Relaxed structures from a DFT study of the reaction O-H* + WF6 → O-WF5* + HF (first ligand exchange) on hydroxylated monoclinic HfO2(-111), with 2.3 terminal OH and 2.3 bridging OH per nm²

They can include metastable forms and reference structures, such as a clean host or a free molecule. Learned potentials proposed many of the starting structures, and made any amorphous part.

A slab (F6H12Hf36O78W), relaxed in r2SCAN+rVV10 with the first 45 atoms held:
133
Lattice="11.8704 0 0 -4.9449 11.0328 0 0 0 27.5" pbc="T T F"
H 5.751 0.775 6.004
H 0.148 4.439 6
H 6.411 8.122 6.001
O 6.536 0.742 6.556
O 0.933 4.409 6.553
O 7.196 8.091 6.554
H 7.313 2.317 6.789
H 1.708 5.995 6.787
H -3.897 9.674 6.787
O 7.827 3.063 7.194
O 2.221 6.74 7.193
O -3.384 10.418 7.194
O 10.59 0.437 7.717
O 4.985 4.115 7.717
O -0.62 7.793 7.717
O 4.18 0.523 7.891
O -1.425 4.201 7.891
O 4.84 7.878 7.891
O 1.743 1.992 8.309
Hf 9.5 2.307 8.263
O 8.008 5.67 8.308
Hf 3.895 5.984 8.263
O 2.403 9.348 8.307
Hf -1.71 9.662 8.263
Hf 6.26 0.164 8.485
O 8.253 0.694 8.528
Hf 3.756 2.563 8.468
Hf 0.655 3.841 8.484
O 2.648 4.372 8.528
Hf -1.849 6.241 8.467
Hf 6.92 7.519 8.484
O -2.957 8.05 8.527
Hf 4.416 9.918 8.467
Hf 0.508 0.409 8.787
Hf 6.774 4.087 8.787
Hf 1.168 7.764 8.787
O 5.817 2.115 9.188
O 0.213 5.793 9.187
O 6.478 9.47 9.187
O -0.555 2.245 9.378
O 5.71 5.923 9.378
O 0.105 9.6 9.378
O 8.502 3.201 9.728
O 2.897 6.879 9.728
O -2.708 10.556 9.728
O 3.711 2.792 10.434
O -1.897 6.477 10.428
O 4.373 10.143 10.43
O 6.617 0.165 10.8
O 1.017 3.815 10.796
O 7.297 7.536 10.792
O 6.467 3.981 10.947
O 0.856 7.666 10.943
O 0.208 0.295 10.96
Hf 5.491 1.985 11.289
Hf -0.114 5.656 11.295
Hf 6.164 9.329 11.281
O -1.392 4.081 11.519
Hf 5.998 5.985 11.533
O 4.87 7.765 11.518
O 4.213 0.417 11.564
Hf -0.283 2.29 11.588
Hf 0.39 9.652 11.579
O 9.624 1.664 11.706
Hf 8.52 3.509 11.729
O 4.045 5.351 11.737
Hf 2.9 7.173 11.746
O -1.574 9.044 11.728
Hf -2.691 10.855 11.767
Hf 8.359 0.106 11.987
Hf 2.746 3.806 11.989
Hf -2.815 7.473 12.002
O 8.033 5.504 12.32
O 2.417 9.152 12.328
O 1.773 1.794 12.362
O 7.233 1.958 12.543
O 1.626 5.636 12.485
O -3.981 9.322 12.579
O 4.509 2.9 12.865
O -1.078 6.582 12.859
O 5.165 10.222 12.853
O 6.063 6.447 13.547
O -0.272 2.65 13.606
O 0.408 10.039 13.619
O 8.895 3.552 13.806
O 3.235 7.208 13.896
O -2.318 10.878 13.975
O 2.41 3.717 14.084
O -3.08 7.43 14.109
O 3.062 11.021 14.08
Hf 7.76 5.395 14.428
Hf 1.461 1.733 14.464
Hf 2.148 9.045 14.463
Hf 7.704 2.027 14.717
O 6.511 3.842 14.665
O 0.227 0.12 14.768
Hf 4.512 3.294 14.794
Hf 1.995 5.651 14.824
O 0.881 7.473 14.807
Hf -3.619 9.354 14.795
Hf 5.151 10.525 14.788
Hf -1.08 6.805 14.884
O -0.002 5.043 14.959
Hf 5.005 7.139 15.068
O 6.364 8.763 15.086
O 9.726 1.431 15.19
O 5.753 1.534 15.158
Hf -1.383 3.443 15.186
Hf -0.511 11.017 15.164
O 4.108 5.25 15.322
O 3.27 1.774 15.492
O 9.481 5.324 15.497
O 3.935 8.97 15.542
O -1.467 8.992 15.656
O 6.625 6.183 16.1
O 1.21 10.025 16.052
O 0.394 2.596 16.156
O 8.55 3.032 16.42
H 0.91 3.23 16.673
H 7.184 6.738 16.663
F -3.348 7.879 16.659
H 8.113 3.777 16.847
O 1.975 5.676 16.806
O -3.374 10.109 16.897
F -1.024 7.084 17.036
H 1.167 9.701 16.957
F -1.02 10.827 17.176
H -3.329 11.013 17.233
H 1.204 5.99 17.289
W -1.882 8.916 17.576
F -0.144 8.894 18.243
F -2.473 7.705 18.841
F -2.235 10.035 19.03

A slab (F6H12Hf36O78W), relaxed in r2SCAN+rVV10 with the first 45 atoms held:
133
Lattice="11.8704 0 0 -4.9449 11.0328 0 0 0 27.5" pbc="T T F"
H 5.751 0.775 6.004
H 0.148 4.439 6
H 6.411 8.122 6.001
O 6.536 0.742 6.556
O 0.933 4.409 6.553
O 7.196 8.091 6.554
H 7.313 2.317 6.789
H 1.708 5.995 6.787
H -3.897 9.674 6.787
O 7.827 3.063 7.194
O 2.221 6.74 7.193
O -3.384 10.418 7.194
O 10.59 0.437 7.717
O 4.985 4.115 7.717
O -0.62 7.793 7.717
O 4.18 0.523 7.891
O -1.425 4.201 7.891
O 4.84 7.878 7.891
O 1.743 1.992 8.309
Hf 9.5 2.307 8.263
O 8.008 5.67 8.308
Hf 3.895 5.984 8.263
O 2.403 9.348 8.307
Hf -1.71 9.662 8.263
Hf 6.26 0.164 8.485
O 8.253 0.694 8.528
Hf 3.756 2.563 8.468
Hf 0.655 3.841 8.484
O 2.648 4.372 8.528
Hf -1.849 6.241 8.467
Hf 6.92 7.519 8.484
O -2.957 8.05 8.527
Hf 4.416 9.918 8.467
Hf 0.508 0.409 8.787
Hf 6.774 4.087 8.787
Hf 1.168 7.764 8.787
O 5.817 2.115 9.188
O 0.213 5.793 9.187
O 6.478 9.47 9.187
O -0.555 2.245 9.378
O 5.71 5.923 9.378
O 0.105 9.6 9.378
O 8.502 3.201 9.728
O 2.897 6.879 9.728
O -2.708 10.556 9.728
O 3.698 2.764 10.425
O -1.91 6.456 10.44
O 4.372 10.131 10.432
O 6.604 0.138 10.789
O 1.006 3.826 10.779
O 7.295 7.522 10.809
O 6.476 3.991 10.937
O 0.86 7.663 10.941
O 0.207 0.283 10.952
Hf 5.491 1.977 11.289
Hf -0.128 5.664 11.307
Hf 6.16 9.329 11.297
Hf -0.266 2.277 11.533
Hf 6.003 5.975 11.538
O 4.22 0.413 11.633
O -1.388 4.082 11.581
O 4.878 7.772 11.563
Hf 0.383 9.633 11.584
O 9.637 1.663 11.691
Hf 8.514 3.489 11.747
O 4.032 5.374 11.686
Hf 2.901 7.184 11.744
O -1.599 9.034 11.681
Hf -2.693 10.838 11.763
Hf 8.357 0.111 11.973
Hf 2.755 3.819 11.953
Hf -2.818 7.46 12.034
O 1.785 1.787 12.336
O 2.419 9.161 12.349
O 8.036 5.472 12.375
O 7.233 1.945 12.473
O 1.629 5.642 12.487
O -3.985 9.307 12.595
O 4.546 3.023 12.814
O -1.059 6.639 12.879
O 5.181 10.267 12.868
O -0.259 2.595 13.546
O 6.034 6.362 13.565
O 0.324 9.842 13.627
O 8.817 3.475 13.887
O 3.213 7.198 13.899
O 2.422 3.7 14.029
O -2.355 10.863 13.974
O 8.036 0.006 14.068
O -3.096 7.391 14.149
Hf 1.486 1.715 14.455
Hf 7.74 5.348 14.492
Hf 2.106 9.03 14.486
O 5.607 1.452 14.71
O 0.2 0.145 14.789
Hf 7.604 1.937 14.788
Hf 4.49 3.277 14.764
O -0.006 5.044 14.784
Hf 1.99 5.611 14.795
Hf -3.649 9.344 14.817
Hf 5.127 10.584 14.813
O 6.509 3.795 14.893
Hf -1.091 6.783 14.933
Hf -1.263 3.424 15.041
Hf 4.992 7.156 15.049
O 0.908 7.428 14.989
O 6.317 8.795 15.044
Hf -0.552 10.972 15.131
O 9.679 1.549 15.416
O 4.066 5.279 15.377
O 3.263 1.783 15.501
O 9.493 5.216 15.533
O 3.919 9.004 15.534
O -1.496 8.971 15.657
O 1.212 10.109 16.019
O 0.442 2.666 16.081
O 6.596 6.234 16.104
H 0.958 3.421 16.482
F -3.438 7.946 16.646
H 1.679 10.78 16.56
O 7.306 1.49 16.732
O 1.741 4.939 16.694
H 7.153 6.776 16.681
O -3.379 10.166 16.876
F -1.165 7.07 17.06
F -1.028 10.837 17.149
H 1.641 0.042 17.195
H 8.049 1.515 17.34
H 2.5 4.92 17.282
W -1.91 8.942 17.586
F -0.208 8.873 18.253
F -2.596 7.776 18.844
F -2.254 10.092 19.019

A slab (F6H12Hf36O78W), relaxed in r2SCAN+rVV10 with the first 45 atoms held:
133
Lattice="11.8704 0 0 -4.9449 11.0328 0 0 0 27.5" pbc="T T F"
H 5.751 0.775 6.004
H 0.148 4.439 6
H 6.411 8.122 6.001
O 6.536 0.742 6.556
O 0.933 4.409 6.553
O 7.196 8.091 6.554
H 7.313 2.317 6.789
H 1.708 5.995 6.787
H -3.897 9.674 6.787
O 7.827 3.063 7.194
O 2.221 6.74 7.193
O -3.384 10.418 7.194
O 10.59 0.437 7.717
O 4.985 4.115 7.717
O -0.62 7.793 7.717
O 4.18 0.523 7.891
O -1.425 4.201 7.891
O 4.84 7.878 7.891
O 1.743 1.992 8.309
Hf 9.5 2.307 8.263
O 8.008 5.67 8.308
Hf 3.895 5.984 8.263
O 2.403 9.348 8.307
Hf -1.71 9.662 8.263
Hf 6.26 0.164 8.485
O 8.253 0.694 8.528
Hf 3.756 2.563 8.468
Hf 0.655 3.841 8.484
O 2.648 4.372 8.528
Hf -1.849 6.241 8.467
Hf 6.92 7.519 8.484
O -2.957 8.05 8.527
Hf 4.416 9.918 8.467
Hf 0.508 0.409 8.787
Hf 6.774 4.087 8.787
Hf 1.168 7.764 8.787
O 5.817 2.116 9.188
O 0.213 5.793 9.187
O 6.478 9.47 9.187
O -0.556 2.245 9.378
O 5.71 5.923 9.378
O 0.104 9.6 9.378
O 8.502 3.201 9.728
O 2.897 6.879 9.728
O -2.708 10.556 9.728
O 3.7 2.768 10.433
O -1.903 6.444 10.432
O 4.358 10.12 10.438
O 6.617 0.142 10.793
O 1.01 3.827 10.782
O 7.27 7.518 10.801
O 0.208 0.298 10.941
O 6.467 3.978 10.942
O 0.862 7.653 10.938
Hf 5.498 1.981 11.296
Hf -0.108 5.651 11.294
Hf 6.134 9.341 11.308
Hf -0.268 2.279 11.543
Hf 0.39 9.63 11.547
O 4.228 0.414 11.603
O -1.383 4.091 11.599
Hf 5.994 5.964 11.574
O 4.879 7.767 11.613
O 9.63 1.675 11.678
Hf 8.512 3.489 11.745
O 4.024 5.359 11.685
O -1.594 9.037 11.666
Hf -2.687 10.866 11.737
Hf 2.908 7.168 11.762
Hf 8.37 0.113 12.001
Hf 2.758 3.799 11.982
Hf -2.842 7.465 11.971
O 1.775 1.802 12.345
O 8.036 5.471 12.333
O 2.415 9.142 12.363
O 7.24 1.947 12.5
O 1.63 5.627 12.502
O -3.969 9.318 12.527
O 4.545 2.998 12.846
O -1.055 6.677 12.846
O 5.201 10.336 12.871
O -0.267 2.572 13.565
O 5.995 6.243 13.614
O 0.332 9.861 13.587
O 8.815 3.52 13.906
O 3.208 7.179 13.942
O -2.379 10.884 13.893
O 2.431 3.668 14.081
O -3.173 7.341 14.07
O 3.07 11.016 14.085
Hf 1.476 1.7 14.494
Hf 7.748 5.333 14.474
Hf 2.114 9.022 14.5
O 5.584 1.373 14.742
O -0.011 5.075 14.742
Hf -3.635 9.319 14.677
Hf 7.589 1.916 14.802
Hf 4.495 3.212 14.81
Hf 1.992 5.604 14.818
Hf -1.118 6.878 14.81
O 6.287 8.74 14.791
O 0.251 0.112 14.879
Hf 5.137 10.574 14.873
Hf -1.256 3.469 15.036
O 6.509 3.739 14.952
O 0.882 7.448 15.01
Hf 5.015 7.16 15.144
Hf -0.604 10.827 15.056
O 9.663 1.577 15.39
O 4.062 5.234 15.43
O -1.671 8.923 15.481
O 3.885 9.016 15.505
O 3.257 1.659 15.57
O -2.341 5.334 15.565
O 6.744 6.257 16.041
O 0.423 2.703 16.088
O 1.061 10.054 16.099
H 0.934 3.446 16.507
H 1.581 10.796 16.508
O 7.305 1.319 16.724
O 1.689 5.01 16.735
O -3.924 9.219 16.934
H 7.034 6.396 16.952
F 5.773 10.259 17.068
H -3.07 8.859 17.224
H 8.077 1.281 17.296
H 2.455 4.986 17.314
F 5.358 7.95 17.353
W 6.577 9.081 18.387
F 7.407 7.353 18.473
F 6.075 10.608 19.308
F -3.779 9.417 19.399
F 5.599 8.314 19.748

A slab (H12Hf36O78), relaxed in r2SCAN+rVV10 with the first 45 atoms held:
126
Lattice="11.8704 0 0 -4.9449 11.0328 0 0 0 27.5" pbc="T T F"
H 5.751 0.775 6.004
H 0.148 4.439 6
H 6.411 8.122 6.001
O 6.536 0.742 6.556
O 0.933 4.409 6.553
O 7.196 8.091 6.554
H 7.313 2.317 6.789
H 1.708 5.995 6.787
H -3.897 9.674 6.787
O 7.827 3.063 7.194
O 2.221 6.74 7.193
O -3.384 10.418 7.194
O 10.59 0.437 7.717
O 4.985 4.115 7.717
O -0.62 7.793 7.717
O 4.18 0.523 7.891
O -1.425 4.201 7.891
O 4.84 7.878 7.891
O 1.743 1.992 8.309
Hf 9.5 2.307 8.263
O 8.008 5.67 8.308
Hf 3.895 5.984 8.263
O 2.403 9.348 8.307
Hf -1.71 9.662 8.263
Hf 6.26 0.164 8.485
O 8.253 0.694 8.528
Hf 3.756 2.563 8.468
Hf 0.655 3.841 8.484
O 2.648 4.372 8.528
Hf -1.849 6.241 8.467
Hf 6.92 7.519 8.484
O -2.957 8.05 8.527
Hf 4.416 9.918 8.467
Hf 0.508 0.409 8.787
Hf 6.774 4.087 8.787
Hf 1.168 7.764 8.787
O 5.817 2.116 9.188
O 0.213 5.793 9.187
O 6.478 9.47 9.187
O -0.556 2.245 9.378
O 5.71 5.923 9.378
O 0.104 9.6 9.378
O 8.502 3.201 9.728
O 2.897 6.879 9.728
O -2.708 10.556 9.728
O 3.72 2.796 10.434
O -1.903 6.467 10.425
O 4.367 10.141 10.444
O 6.635 0.162 10.821
O 1.015 3.832 10.783
O 7.283 7.537 10.789
O 6.465 3.97 10.948
O 0.863 7.666 10.945
O 0.197 0.298 10.955
Hf 5.501 1.979 11.295
Hf -0.105 5.652 11.274
Hf 6.157 9.335 11.284
O 4.218 0.418 11.518
O -1.391 4.087 11.533
Hf 5.995 5.972 11.536
O 4.873 7.763 11.541
Hf -0.285 2.295 11.587
Hf 0.377 9.655 11.596
O 9.621 1.656 11.72
Hf 8.521 3.5 11.738
O 4.044 5.351 11.739
O -1.586 9.049 11.712
Hf -2.694 10.885 11.74
Hf 2.901 7.173 11.761
Hf 8.358 0.095 12.028
Hf 2.752 3.798 11.98
Hf -2.845 7.485 11.983
O 1.754 1.83 12.331
O 8.024 5.488 12.306
O 2.407 9.14 12.374
O 1.623 5.634 12.498
O 7.242 1.957 12.578
O -3.971 9.333 12.562
O -1.073 6.632 12.817
O 4.526 2.89 12.873
O 5.175 10.208 12.888
O -0.284 2.624 13.605
O 6.048 6.402 13.563
O 0.403 10.05 13.626
O 8.891 3.587 13.834
O -2.312 10.963 13.835
O 3.22 7.199 13.92
O 2.449 3.704 14.068
O -3.204 7.351 14.072
O 3.046 11 14.132
Hf 7.789 5.39 14.439
Hf 1.457 1.747 14.469
Hf 2.122 9.059 14.502
O 6.505 3.828 14.732
Hf -3.487 9.393 14.737
O 0.262 0.121 14.801
Hf 7.666 2.009 14.755
Hf 4.526 3.243 14.812
O -0.008 5.028 14.84
Hf 1.977 5.599 14.825
Hf -1.088 6.845 14.764
Hf 5.202 10.516 14.825
O 0.925 7.435 15.003
Hf 5.027 7.143 15.069
O 9.724 1.422 15.196
O 5.724 1.452 15.191
Hf -1.366 3.45 15.191
O -1.478 8.812 15.18
O 6.457 8.764 15.23
Hf -0.697 10.863 15.201
O 4.106 5.272 15.42
O 3.27 1.76 15.53
O 3.947 8.966 15.549
O -2.357 5.413 15.576
O 0.407 2.654 16.139
O 6.672 6.203 16.14
O 0.997 9.925 16.184
O 8.57 3.047 16.432
H 0.924 3.394 16.541
O -2.563 10.435 16.451
H 7.194 6.829 16.651
H 8.129 3.796 16.847
O 1.773 5.008 16.76
H 0.766 9.193 16.767
H 1.942 0.154 16.865
H 2.592 4.957 17.26

A slab (F5H11Hf36O78W), relaxed in r2SCAN+rVV10 with the first 45 atoms held:
131
Lattice="11.8704 0 0 -4.9449 11.0328 0 0 0 27.5" pbc="T T F"
H 5.751 0.775 6.004
H 0.148 4.439 6
H 6.411 8.122 6.001
O 6.536 0.742 6.556
O 0.933 4.409 6.553
O 7.196 8.091 6.554
H 7.313 2.317 6.789
H 1.708 5.995 6.787
H -3.897 9.674 6.787
O 7.827 3.063 7.194
O 2.221 6.74 7.193
O -3.384 10.418 7.194
O 10.59 0.437 7.717
O 4.985 4.115 7.717
O -0.62 7.793 7.717
O 4.18 0.523 7.891
O -1.425 4.201 7.891
O 4.84 7.878 7.891
O 1.743 1.992 8.309
Hf 9.5 2.307 8.263
O 8.008 5.67 8.308
Hf 3.895 5.984 8.263
O 2.403 9.348 8.307
Hf -1.71 9.662 8.263
Hf 6.26 0.164 8.485
O 8.253 0.694 8.528
Hf 3.756 2.563 8.468
Hf 0.655 3.841 8.484
O 2.648 4.372 8.528
Hf -1.849 6.241 8.467
Hf 6.92 7.519 8.484
O -2.957 8.05 8.527
Hf 4.416 9.918 8.467
Hf 0.508 0.409 8.787
Hf 6.774 4.087 8.787
Hf 1.168 7.764 8.787
O 5.817 2.115 9.188
O 0.213 5.793 9.187
O 6.478 9.47 9.187
O -0.555 2.245 9.378
O 5.71 5.923 9.378
O 0.105 9.6 9.378
O 8.502 3.201 9.728
O 2.897 6.879 9.728
O -2.708 10.556 9.728
O 3.695 2.758 10.428
O -1.911 6.449 10.438
O 4.363 10.117 10.436
O 6.606 0.135 10.789
O 1.006 3.822 10.784
O 7.286 7.514 10.805
O 0.211 0.288 10.945
O 6.475 3.986 10.937
O 0.861 7.663 10.941
Hf 5.492 1.976 11.289
Hf -0.121 5.658 11.305
Hf 6.152 9.331 11.295
Hf -0.266 2.273 11.539
Hf 5.999 5.965 11.543
O 4.224 0.412 11.631
O -1.382 4.082 11.606
O 4.883 7.774 11.603
Hf 0.385 9.631 11.588
O 9.63 1.666 11.667
Hf 8.514 3.482 11.748
O 4.025 5.373 11.673
Hf 2.898 7.183 11.75
O -1.597 9.031 11.682
Hf -2.687 10.849 11.752
Hf 8.357 0.115 11.981
Hf 2.756 3.814 11.963
Hf -2.823 7.452 12.016
O 1.785 1.785 12.354
O 8.042 5.469 12.369
O 2.415 9.159 12.366
O 7.23 1.938 12.479
O 1.63 5.645 12.487
O -3.975 9.305 12.555
O 4.559 3.031 12.817
O -1.064 6.65 12.865
O 5.21 10.331 12.859
O -0.273 2.529 13.561
O 6.005 6.268 13.576
O 0.32 9.845 13.632
O 8.8 3.458 13.883
O 3.207 7.203 13.913
O 2.425 3.701 14.037
O -2.37 10.86 13.961
O 3.09 11.024 14.076
O -3.133 7.353 14.156
Hf 1.482 1.705 14.498
Hf 7.743 5.327 14.488
Hf 2.096 9.039 14.511
O 5.599 1.431 14.724
Hf -3.634 9.321 14.742
Hf 7.595 1.921 14.805
Hf 4.5 3.273 14.771
O 0.002 5.035 14.754
Hf 1.994 5.607 14.81
Hf 5.142 10.572 14.818
Hf -1.086 6.786 14.896
O 6.293 8.764 14.852
O 0.248 0.104 14.964
Hf -1.265 3.417 15.038
O 6.518 3.783 14.967
Hf 4.995 7.157 15.038
O 0.907 7.427 15.009
Hf -0.585 10.94 15.142
O 9.675 1.544 15.417
O 4.073 5.277 15.4
O 3.274 1.788 15.488
O 9.504 5.198 15.504
O -1.523 8.896 15.584
O 3.926 9.015 15.552
O 0.433 2.696 16.081
O 6.674 6.332 16.103
O 1.156 10.123 16.052
H 0.944 3.445 16.496
H 1.652 10.817 16.55
O 7.311 1.417 16.741
O 1.723 4.961 16.709
H 7.179 6.894 16.703
O -3.646 8.967 16.84
F -1.414 7.002 17.024
F -1.546 10.772 17.022
H 8.057 1.425 17.344
H 2.469 4.942 17.314
W -2.017 8.834 17.611
F -0.209 8.9 18.082
F -2.63 7.614 18.865
F -2.402 9.967 19.02

A slab (F5H11Hf36O78W), relaxed in r2SCAN+rVV10 with the first 45 atoms held:
131
Lattice="11.8704 0 0 -4.9449 11.0328 0 0 0 27.5" pbc="T T F"
H 5.751 0.775 6.004
H 0.148 4.439 6
H 6.411 8.122 6.001
O 6.536 0.742 6.556
O 0.933 4.409 6.553
O 7.196 8.091 6.554
H 7.313 2.317 6.789
H 1.708 5.995 6.787
H -3.897 9.674 6.787
O 7.827 3.063 7.194
O 2.221 6.74 7.193
O -3.384 10.418 7.194
O 10.59 0.437 7.717
O 4.985 4.115 7.717
O -0.62 7.793 7.717
O 4.18 0.523 7.891
O -1.425 4.201 7.891
O 4.84 7.878 7.891
O 1.743 1.992 8.309
Hf 9.5 2.307 8.263
O 8.008 5.67 8.308
Hf 3.895 5.984 8.263
O 2.403 9.348 8.307
Hf -1.71 9.662 8.263
Hf 6.26 0.164 8.485
O 8.253 0.694 8.528
Hf 3.756 2.563 8.468
Hf 0.655 3.841 8.484
O 2.648 4.372 8.528
Hf -1.849 6.241 8.467
Hf 6.92 7.519 8.484
O -2.957 8.05 8.527
Hf 4.416 9.918 8.467
Hf 0.508 0.409 8.787
Hf 6.774 4.087 8.787
Hf 1.168 7.764 8.787
O 5.817 2.115 9.188
O 0.213 5.793 9.187
O 6.478 9.47 9.187
O -0.555 2.245 9.378
O 5.71 5.923 9.378
O 0.105 9.6 9.378
O 8.502 3.201 9.728
O 2.897 6.879 9.728
O -2.708 10.556 9.728
O 3.695 2.765 10.43
O -1.912 6.445 10.435
O 4.364 10.121 10.435
O 6.606 0.138 10.788
O 1.009 3.818 10.786
O 7.286 7.514 10.803
O 0.213 0.289 10.946
O 6.474 3.986 10.938
O 0.861 7.664 10.941
Hf 5.49 1.978 11.29
Hf -0.117 5.655 11.3
Hf 6.151 9.332 11.295
Hf -0.264 2.272 11.541
Hf 5.998 5.966 11.544
O 4.223 0.412 11.625
O -1.379 4.079 11.607
O 4.882 7.774 11.596
Hf 0.386 9.633 11.586
O 9.632 1.667 11.668
Hf 8.514 3.482 11.747
O 4.026 5.373 11.682
O -1.596 9.029 11.684
Hf 2.898 7.183 11.75
Hf -2.685 10.846 11.75
Hf 8.357 0.117 11.98
Hf 2.755 3.815 11.976
Hf -2.826 7.45 12.009
O 1.788 1.782 12.359
O 8.043 5.467 12.366
O 2.416 9.162 12.361
O 7.231 1.94 12.48
O 1.631 5.644 12.484
O -3.976 9.305 12.555
O 4.551 3.024 12.822
O -1.065 6.641 12.851
O 5.212 10.332 12.861
O -0.269 2.524 13.568
O 6.019 6.29 13.573
O 0.325 9.858 13.628
O 8.81 3.461 13.883
O 3.211 7.217 13.915
O -2.367 10.852 13.964
O 2.409 3.696 14.059
O -3.127 7.355 14.147
O 3.095 11.028 14.076
Hf 1.493 1.695 14.493
Hf 7.742 5.33 14.487
Hf 2.103 9.045 14.505
O 5.606 1.425 14.735
Hf -3.638 9.316 14.743
Hf 7.599 1.922 14.81
Hf 4.502 3.269 14.777
O 0.004 5.033 14.77
Hf 2.009 5.622 14.825
Hf 5.145 10.573 14.82
Hf -1.084 6.786 14.872
O 6.294 8.765 14.852
O 0.253 0.102 14.975
Hf -1.267 3.423 15.032
O 6.525 3.779 14.958
Hf 4.995 7.154 15.043
O 0.9 7.436 14.958
Hf -0.578 10.938 15.146
O 4.093 5.257 15.334
O 9.683 1.55 15.422
O 3.276 1.776 15.493
O 9.5 5.209 15.509
O -1.509 8.876 15.586
O 3.931 9.02 15.553
O 0.444 2.694 16.098
O 6.675 6.329 16.101
O 1.155 10.113 16.057
H 0.974 3.379 16.549
H 1.653 10.802 16.558
O 7.319 1.413 16.743
H 7.176 6.884 16.712
O 1.839 5.284 16.781
O -3.63 8.909 16.833
F -1.267 6.982 17.022
F -1.561 10.748 17.017
H 8.066 1.421 17.347
H 1.129 5.629 17.328
W -1.992 8.796 17.593
F -0.2 8.925 18.119
F -2.592 7.536 18.814
F -2.426 9.906 19.005

A slab (F5H11Hf36O78W), relaxed in r2SCAN+rVV10 with the first 45 atoms held:
131
Lattice="11.8704 0 0 -4.9449 11.0328 0 0 0 27.5" pbc="T T F"
H 5.751 0.775 6.004
H 0.148 4.439 6
H 6.411 8.122 6.001
O 6.536 0.742 6.556
O 0.933 4.409 6.553
O 7.196 8.091 6.554
H 7.313 2.317 6.789
H 1.708 5.995 6.787
H -3.897 9.674 6.787
O 7.827 3.063 7.194
O 2.221 6.74 7.193
O -3.384 10.418 7.194
O 10.59 0.437 7.717
O 4.985 4.115 7.717
O -0.62 7.793 7.717
O 4.18 0.523 7.891
O -1.425 4.201 7.891
O 4.84 7.878 7.891
O 1.743 1.992 8.309
Hf 9.5 2.307 8.263
O 8.008 5.67 8.308
Hf 3.895 5.984 8.263
O 2.403 9.348 8.307
Hf -1.71 9.662 8.263
Hf 6.26 0.164 8.485
O 8.253 0.694 8.528
Hf 3.756 2.563 8.468
Hf 0.655 3.841 8.484
O 2.648 4.372 8.528
Hf -1.849 6.241 8.467
Hf 6.92 7.519 8.484
O -2.957 8.05 8.527
Hf 4.416 9.918 8.467
Hf 0.508 0.409 8.787
Hf 6.774 4.087 8.787
Hf 1.168 7.764 8.787
O 5.817 2.116 9.188
O 0.213 5.793 9.187
O 6.478 9.47 9.187
O -0.556 2.245 9.378
O 5.71 5.923 9.378
O 0.104 9.6 9.378
O 8.502 3.201 9.728
O 2.897 6.879 9.728
O -2.708 10.556 9.728
O 3.7 2.765 10.428
O -1.908 6.453 10.435
O 4.366 10.13 10.432
O 6.606 0.138 10.794
O 1.01 3.825 10.78
O 7.29 7.517 10.805
O 0.209 0.291 10.947
O 6.475 3.987 10.938
O 0.859 7.663 10.944
Hf 5.497 1.98 11.291
Hf -0.118 5.659 11.304
Hf 6.148 9.33 11.286
Hf -0.264 2.28 11.539
Hf 6.002 5.969 11.544
O 4.225 0.414 11.618
O -1.388 4.083 11.574
O 4.88 7.768 11.566
Hf 0.38 9.633 11.6
O 9.637 1.663 11.697
O 4.034 5.37 11.686
Hf 2.902 7.181 11.75
O -1.6 9.035 11.694
Hf -2.682 10.86 11.747
Hf 8.516 3.487 11.75
Hf 8.354 0.114 11.98
Hf 2.76 3.813 11.961
Hf -2.817 7.445 12.013
O 1.787 1.795 12.343
O 8.036 5.468 12.367
O 2.412 9.16 12.356
O 7.233 1.945 12.487
O 1.636 5.639 12.486
O -3.98 9.315 12.548
O 4.555 3.013 12.827
O -1.067 6.633 12.864
O 5.173 10.264 12.863
O -0.253 2.613 13.547
O 6.03 6.335 13.58
O 0.313 9.855 13.649
O 8.816 3.488 13.897
O 3.24 7.2 13.902
O 2.437 3.703 14.041
O -2.337 10.881 13.96
O 8.033 0.002 14.076
O -3.139 7.367 14.14
Hf 1.486 1.724 14.479
Hf 7.749 5.348 14.496
Hf 2.113 9.031 14.49
O 0.196 0.156 14.729
Hf -3.654 9.362 14.674
O 5.603 1.429 14.756
Hf 7.605 1.933 14.808
Hf 4.498 3.27 14.782
O 0.008 5.042 14.77
Hf 2.005 5.614 14.799
Hf 5.13 10.586 14.813
O 6.515 3.788 14.929
Hf -1.082 6.779 14.911
O 0.918 7.429 14.917
Hf -1.255 3.436 15.044
O 6.322 8.8 15.007
Hf 5.012 7.16 15.068
Hf -0.571 10.96 15.183
O 9.682 1.554 15.406
O 4.086 5.281 15.398
O 3.269 1.776 15.519
O 3.925 9.004 15.545
O 9.507 5.241 15.551
O -1.681 8.867 15.621
O 0.435 2.682 16.08
O 6.683 6.305 16.103
O 1.18 10.06 16.056
H 0.951 3.423 16.499
H 1.66 10.726 16.593
O 7.327 1.445 16.743
O 1.743 4.961 16.695
F -3.545 9.892 16.697
H 7.224 6.724 16.794
F -0.827 7.119 16.996
F -1.115 10.696 17.172
H 8.072 1.466 17.348
H 2.487 4.945 17.302
W -1.985 8.769 17.579
O -3.19 7.573 17.715
F -0.631 8.571 18.815
F -2.693 9.817 18.934
